Relaxed crystal structures

RbSrPt2As2 (P-3m1), relaxed in r2SCAN:
{"group": "P-3m1", "cell": {"a": 4.209, "c": 10.14}, "sites": [["Sr", "1a", 0, 0, 0], ["Rb", "1b", 0, 0, 0.5], ["Pt", "2d", "1/3", "2/3", 0.2208], ["As", "2d", "1/3", "2/3", 0.7678]]}

RbPtTe (P63/mmc), relaxed in r2SCAN:
{"group": "P6_3/mmc", "cell": {"a": 4.473, "c": 11.056}, "sites": [["Rb", "2a", 0, 0, 0], ["Pt", "2c", "1/3", "2/3", 0.25], ["Te", "2d", "1/3", "2/3", 0.75]]}

SrPtAs (P-6m2), relaxed in r2SCAN:
{"group": "P-6m2", "cell": {"a": 4.269, "c": 4.493}, "sites": [["Sr", "1a", 0, 0, 0], ["Pt", "1d", "1/3", "2/3", 0.5], ["As", "1f", "2/3", "1/3", 0.5]]}

CaPtAs (P63/mmc), relaxed in r2SCAN:
{"group": "P6_3/mmc", "cell": {"a": 4.212, "c": 8.368}, "sites": [["Ca", "2a", 0, 0, 0], ["Pt", "2c", "1/3", "2/3", 0.25], ["As", "2d", "1/3", "2/3", 0.75]]}

Rb2Pt2Sn (P-3m1), relaxed in r2SCAN:
{"group": "P-3m1", "cell": {"a": 4.616, "c": 10.93}, "sites": [["Sn", "1a", 0, 0, 0], ["Pt", "2d", "1/3", "2/3", 0.9622], ["Rb", "2d", "1/3", "2/3", 0.2645]]}
